Relaxed surfaces of NaLaTi2O6 (P21/m)

Miller indices refer to the conventional cell with roughly a = 3.9 Å, b = 3.8 Å, c = 16.5 Å, beta = 95.7°. A slab's termination, or an adsorbate's site, needn't be the most stable one. Unless it was free, the lattice is the bulk crystal's, which may come from another functional.

A (001) slab (2 La, 2 Na, 12 O and 4 Ti atoms), relaxed in r2SCAN:
20
Lattice="3.8265 0 0 0 3.8874 0 0 0 29.8636" pbc="T T F"
O 0.957 1.797 7.858
Na 2.87 3.721 7.891
Ti 0.957 1.785 9.581
O 2.87 1.786 10.029
O 0.957 3.738 9.968
La 2.87 3.688 11.693
O 0.957 1.855 11.912
O 0.957 3.802 13.571
Ti 0.957 1.697 13.785
O 2.87 1.916 14.005
O 0.957 1.971 15.859
Ti 2.87 2.191 16.079
O 2.87 0.086 16.293
O 2.87 2.033 17.951
La 0.957 0.199 18.171
O 0.957 2.102 19.834
O 2.87 0.15 19.895
Ti 2.87 2.102 20.282
Na 0.957 0.167 21.973
O 2.87 2.09 22.006

A (011) slab (6 La, 6 Na, 36 O and 12 Ti atoms), relaxed in r2SCAN:
60
Lattice="3.8874 0 0 -1.6334 16.8878 0 0 0 27.174" pbc="T T F"
O 0.16 12.657 7.912
La 2.078 13.917 8.415
O 0.266 16.082 8.708
O -0.012 1.343 8.837
Na 0.11 7.565 9.019
Ti 2.133 1.221 9.173
O 0.157 9.799 9.298
Ti 0.161 11.514 9.502
O 2.118 11.897 9.713
O 2.003 2.984 9.894
O 0.097 4.951 9.889
O 2.049 6.95 9.943
Ti 2.06 5.196 10.134
O 0.224 13.676 10.281
O 2.166 15.269 10.515
Ti 0.104 15.534 10.482
Na 2.08 9.302 10.742
O 2.001 0.61 10.928
La 0.124 2.908 11.467
O 0.178 11.452 11.572
O 2.054 4.825 11.911
La 2.089 13.071 11.964
O 0.275 15.331 12.488
Na 0.149 6.575 12.621
O 0.185 8.867 12.809
Ti 2.167 0.45 12.917
O 0.071 0.675 12.89
O 2.016 2.323 13.222
Ti 0.178 10.558 13.226
O 2.136 10.923 13.459
O 0.118 4.231 13.715
Ti 2.076 4.595 13.948
O 0.238 12.83 13.952
O 2.183 14.479 14.284
Ti 0.087 14.704 14.257
O 2.069 6.286 14.365
Na 2.105 8.579 14.553
O 0.346 16.711 14.686
La 0.165 2.083 15.21
O 0.2 10.329 15.263
O 2.076 3.701 15.602
La 2.13 12.246 15.707
O 0.253 14.544 16.247
Na 0.174 5.852 16.432
Ti 0.517 16.507 16.692
O -1.545 16.773 16.659
O 2.03 1.478 16.893
Ti 0.194 9.958 17.04
O 0.204 8.204 17.231
O 2.157 10.203 17.285
O 0.251 12.17 17.28
O 0.136 3.257 17.461
Ti 2.093 3.64 17.672
O 2.097 5.354 17.876
Ti 0.121 13.933 18.001
Na 2.144 7.589 18.155
O 2.266 13.811 18.337
O 0.355 15.96 18.466
La 0.176 1.236 18.759
O 2.094 2.497 19.262

A (121) slab (14 La, 14 Na, 84 O and 28 Ti atoms), relaxed in r2SCAN with the first 50 atoms held:
140
Lattice="8.6654 0 0 3.712 16.6283 0 0 0 27.4102" pbc="T T F"
O 10.13 13.648 11.64
O 0.499 1.465 11.77
O 7.478 7.232 11.755
O 5.737 11.8 11.944
Ti 7.487 5.521 12.004
Ti 10.068 11.359 12.01
O 3.152 5.08 12.07
O 8.39 15.415 12.244
O 10.077 9.648 12.259
O 7.425 3.232 12.374
Ti 7.565 1.369 12.58
Na 10.079 7.402 12.591
La 3.958 13.565 12.567
O 3.036 1.165 12.708
O 8.334 11.866 12.798
O 5.734 5.265 12.914
O 11.031 15.967 13.004
La 1.443 3.567 13.145
Na 3.988 9.73 13.121
Ti 6.502 15.763 13.132
O 6.643 13.9 13.338
O 5.677 1.716 13.468
O 3.99 7.484 13.453
O 10.915 12.052 13.642
Ti 3.999 5.772 13.702
Ti 6.58 11.611 13.708
O 8.33 5.332 13.768
O 4.903 15.667 13.942
O 6.589 9.899 13.957
O 3.937 3.483 14.072
Ti 4.078 1.621 14.278
Na 6.591 7.654 14.289
La 9.136 13.817 14.265
O 8.214 1.417 14.406
O 4.846 12.118 14.496
O 2.246 5.517 14.612
O 7.543 16.218 14.702
La 6.621 3.818 14.843
Na 9.165 9.981 14.819
Ti 11.679 16.014 14.83
O 11.82 14.151 15.036
O 2.189 1.968 15.167
O 9.167 7.736 15.151
O 7.427 12.303 15.34
Ti 9.177 6.024 15.4
Ti 3.092 11.863 15.406
O 4.842 5.583 15.466
O 10.08 15.919 15.64
O 3.102 10.151 15.655
O 9.114 3.735 15.77
O 4.874 0.016 7.556
O 6.824 4.483 7.819
O 8.882 13.08 7.887
O 3.855 14.684 8.032
O 8.379 9.665 8.106
Ti 8.285 14.908 8.103
Na 5.861 9.287 8.291
O 7.536 1.219 8.351
La 3.09 2.586 8.354
Ti 8.271 11.303 8.635
O 1.466 4.194 8.722
O 3.763 11.175 8.728
Ti 5.705 5.419 8.825
O 6.012 7.131 8.805
O 6.726 14.763 8.829
Ti 6.041 0.675 8.974
Na 8.391 7.465 9.024
O 1.766 0.659 9.213
La 11.171 13.111 9.176
O 5.158 2.262 9.266
La 8.085 3.291 9.327
O 3.959 4.811 9.304
O 6.627 11.438 9.347
Ti 4.743 15.195 9.411
O 9.385 15.305 9.54
Na 2.519 9.296 9.875
O 1.982 6.953 9.994
Ti 2.211 5.257 10.2
Ti 4.803 11.192 10.222
O 9.273 11.496 10.161
O 4.903 13.428 10.202
O 6.519 4.837 10.42
O 11.888 15.277 10.537
O 4.933 9.472 10.631
O 2.734 2.678 10.654
O 6.497 0.842 10.998
Ti 2.047 0.96 10.993
La 7.281 13.4 10.962
Na 5.065 7.313 11.116
O 9.206 4.862 11.18
O 3.137 11.619 11.217
O 5.914 15.708 11.319
Ti 10.041 15.488 11.422
La 4.922 3.27 11.543
Na 7.265 9.574 11.611
Na 3.314 7.809 15.799
La 5.657 14.113 15.867
Ti 0.539 1.895 15.988
O 4.665 1.676 16.091
O 7.442 5.764 16.193
O 10.039 12.521 16.23
Na 5.514 10.07 16.295
La 3.298 3.984 16.449
Ti 8.533 16.423 16.417
O 4.082 16.542 16.412
O 5.647 7.911 16.779
O 7.845 14.705 16.756
O 7.356 2.106 16.873
O 4.06 12.547 16.99
O 5.677 3.955 17.208
O 9.972 5.887 17.249
Ti 5.777 6.191 17.188
Ti 8.368 12.127 17.21
O 8.598 10.431 17.416
Na 8.06 8.087 17.535
O 1.194 2.078 17.87
Ti 5.837 2.188 17.999
O 3.953 5.945 18.064
O 6.62 12.572 18.106
La 11.16 14.093 18.083
O 5.422 15.121 18.145
O 5.101 0.096 18.197
La 8.074 4.272 18.234
Ti 0.826 0.08 18.436
Na 10.853 9.918 18.386
O 3.853 2.62 18.581
O 4.567 10.252 18.605
Ti 4.874 11.964 18.585
O 6.817 6.208 18.682
O 9.114 13.189 18.688
Ti 2.309 6.08 18.775
Na 4.718 8.096 19.119
La 7.489 14.798 19.057
O 11.709 16.164 19.06
Ti 2.294 2.475 19.308
O 2.2 7.719 19.304
O 6.725 2.699 19.378
O 1.697 4.303 19.523
O 3.756 12.901 19.591
O 1.994 0.739 19.854

A (120) slab (12 La, 12 Na, 72 O and 24 Ti atoms), relaxed in r2SCAN with the first 44 atoms held:
120
Lattice="8.6654 0 0 -1.4655 16.4644 0 0 0 25.7352" pbc="T T F"
La 4.931 3.267 10.924
O 0.499 1.394 11.055
O 3.213 15.146 11.25
O 3.156 11.559 11.435
La 7.446 13.272 11.381
Na 7.476 9.4 11.536
O 7.478 7.132 11.635
O 3.152 4.959 11.727
Ti 7.487 5.404 11.706
O 7.425 3.089 11.838
Ti 7.565 1.215 11.851
O 3.036 0.999 11.957
O 5.853 15.616 12.063
O 1.465 13.526 12.182
Ti 1.324 15.4 12.169
Ti 1.402 11.211 12.314
O 5.737 11.656 12.294
O 1.412 9.483 12.386
Na 1.414 7.215 12.484
La 1.443 3.343 12.639
O 5.734 5.056 12.585
O 5.677 1.469 12.77
O -0.275 15.221 12.965
La 3.958 13.347 13.096
O -0.332 11.634 13.15
O 3.99 7.207 13.35
Na 3.988 9.475 13.251
O -0.336 5.034 13.441
Ti 3.999 5.479 13.421
Ti 4.078 1.29 13.566
O 3.937 3.164 13.553
O 8.214 1.074 13.672
O 2.366 15.691 13.778
O 6.643 13.601 13.897
Ti 6.502 15.475 13.884
Ti 6.58 11.286 14.029
O 2.249 11.731 14.009
O 6.589 9.558 14.1
Na 6.591 7.29 14.199
O 2.246 5.131 14.3
La 6.621 3.418 14.354
O 2.189 1.544 14.485
O 4.903 15.296 14.68
La 0.47 13.423 14.811
O 7.142 15.123 7.023
O 6.285 6.326 7.714
O 1.355 14.777 7.697
O 0.669 11.629 7.912
La 5.898 13.508 7.99
O 6.262 2.79 8.054
Ti -0.196 15.441 8.186
Ti 5.766 4.827 8.346
O 1.194 4.837 8.439
Na 6.026 8.514 8.532
O 4.514 15.64 8.538
O 1.238 0.926 8.574
Ti 5.676 1.048 8.554
O 3.93 11.961 8.821
Na -0.026 6.846 8.853
O 4.141 4.873 9.129
O -0.429 9.076 9.117
Ti -0.406 10.84 9.053
O 4.096 1.307 9.212
La 0.008 3.122 9.217
La 1.906 13.155 9.227
O -0.834 13.964 9.194
O 6.527 11.487 9.383
O 6.71 4.74 9.922
Ti 2.27 5.247 9.877
O 2.276 6.991 10.017
Na 2.189 9.218 9.962
Ti 2.292 1.079 10.095
O 6.565 1.004 10.18
O 2.329 2.983 10.257
O 4.678 9.463 10.269
Ti 4.712 11.231 10.341
O 0.768 15.647 10.324
O 5.273 13.687 10.357
Ti 4.715 15.404 10.482
O 0.446 11.494 10.584
O 0.55 4.907 10.936
Na 4.474 7.171 10.96
Na 0.927 9.519 14.775
O 4.851 11.783 14.799
O 4.956 5.196 15.151
Ti 0.686 1.286 15.253
O 4.633 1.043 15.412
O 0.128 3.003 15.379
Ti 0.689 5.459 15.394
O 0.723 7.227 15.467
O 3.073 13.707 15.479
Ti 3.11 15.611 15.641
O -1.163 15.686 15.555
O 3.125 9.699 15.718
Na 3.213 7.472 15.773
O 7.357 11.95 15.813
Ti 3.132 11.443 15.859
O 7.54 5.203 16.352
O 6.236 2.726 16.541
La 3.495 3.535 16.508
La 5.393 13.568 16.518
O 1.306 15.383 16.523
O 5.831 7.614 16.618
O 1.26 11.817 16.606
Ti 5.808 5.85 16.682
O 1.472 4.729 16.914
Na 5.428 9.844 16.883
O 0.888 1.05 17.198
Na -0.625 8.176 17.203
Ti -0.274 15.642 17.181
O 4.164 15.764 17.162
O 4.207 11.853 17.297
Ti -0.364 11.863 17.389
Ti 5.597 1.249 17.549
La 8.169 3.182 17.745
O -0.86 13.9 17.681
O 4.733 5.061 17.824
O 4.047 1.913 18.039
O -0.883 10.364 18.021
O 6.925 1.567 18.712

A (21-1) slab (12 La, 12 Na, 72 O and 24 Ti atoms), relaxed in r2SCAN with the first 42 atoms held:
120
Lattice="8.5837 0 0 -4.1513 16.4509 0 0 0 25.5715" pbc="T T F"
Ti 5.257 1.142 10.821
Ti -0.824 15.309 11.285
Ti -0.785 11.12 11.434
O 3.512 11.506 11.437
O 3.541 15.098 11.433
O 3.452 0.933 11.495
O 3.51 4.9 11.544
Na -0.779 7.121 11.512
O -0.78 9.39 11.472
O -0.753 13.439 11.457
La -0.764 3.247 11.607
La 1.785 13.234 12.232
Na 1.8 9.36 12.327
O -2.489 11.58 12.295
O -2.431 15.547 12.343
O 6.064 1.382 12.406
O 1.774 3.041 12.382
O 6.092 4.974 12.402
Ti 1.805 5.36 12.405
O 1.801 7.09 12.367
Ti 1.845 1.171 12.553
Ti 4.348 15.338 13.018
O 0.04 0.962 13.228
Na 4.393 7.15 13.245
O 4.392 9.419 13.205
Ti 4.387 11.149 13.166
O 0.1 11.535 13.169
O 4.419 13.468 13.189
O 0.129 15.127 13.166
La 4.408 3.276 13.339
O 0.099 4.929 13.277
O 2.683 11.609 14.027
La -1.627 13.263 13.965
O 2.652 1.411 14.139
O 6.946 3.07 14.115
O 2.681 5.004 14.135
Ti 6.978 5.39 14.138
O -1.611 7.119 14.099
Na -1.612 9.389 14.059
O 2.741 15.576 14.076
Ti 7.017 1.2 14.286
Ti 0.936 15.367 14.751
O -2.112 13.244 7.467
O 1.546 0.285 7.593
O 7.959 2.115 7.607
O -2.058 9.857 7.596
Ti -2.608 15.038 8.047
O 1.394 14.969 8.004
O 1.495 11.223 8.127
Ti -2.604 11.413 8.089
La 5.843 2.908 8.225
O 1.351 4.5 8.171
Na 6.328 7.69 8.441
Na 0.283 9.31 8.498
Ti 0.02 0.943 8.69
La 0.266 13.012 8.707
O 4.284 15.216 8.708
O 4.407 4.747 8.945
O -0.037 7.127 8.886
O 4.341 11.509 8.856
O 4.255 1.665 9.054
Ti 0.116 5.379 9.066
Ti 2.413 15.206 9.368
O 7.039 4.616 9.547
O 6.809 0.769 9.591
Ti 2.561 11.003 9.6
O -1.719 14.976 9.623
La 2.635 3.268 9.714
O -1.67 11.643 9.666
O 2.462 13.393 9.833
Na 2.686 7.067 9.895
O 2.683 9.294 9.901
O 0.737 1.772 10.148
O 5.311 6.993 10.462
Ti 5.209 5.224 10.556
O 0.919 11.493 10.647
La 5.016 13.153 10.634
O 0.91 15.546 10.622
O 0.859 5.02 10.732
O 5.435 3.043 10.755
Na 4.956 9.276 10.85
Na 1.236 7.234 14.721
O 5.334 11.489 14.839
O 0.758 13.466 14.816
O 5.282 0.963 14.949
La 1.177 3.356 14.937
O 5.273 5.016 14.924
Ti 0.984 11.286 15.016
O 0.882 9.516 15.11
O -3.128 14.738 15.423
O 3.731 3.116 15.738
O 3.51 7.215 15.671
Na 3.507 9.442 15.677
O 7.912 1.534 15.949
O -0.721 4.866 15.906
La 3.558 13.241 15.857
Ti 3.632 5.506 15.972
O -0.846 11.893 16.025
O -0.616 15.74 15.98
Ti 3.779 1.303 16.204
Ti -2.507 11.131 16.505
O 1.938 14.844 16.517
O 1.786 11.763 16.626
O 1.851 5 16.715
O -2.354 9.383 16.685
O 1.909 1.293 16.863
La 5.926 3.497 16.865
Ti -2.411 15.566 16.881
Na 5.91 7.199 17.074
Na -0.135 8.819 17.131
La 0.35 13.602 17.346
O 4.698 5.287 17.445
O 4.842 12.009 17.4
Ti 0.217 1.471 17.525
Ti 0.213 5.096 17.482
O 4.799 1.54 17.568
O -0.332 6.653 17.976
O -1.766 14.394 17.964
O -3.937 16.225 17.979
O -0.279 3.265 18.105
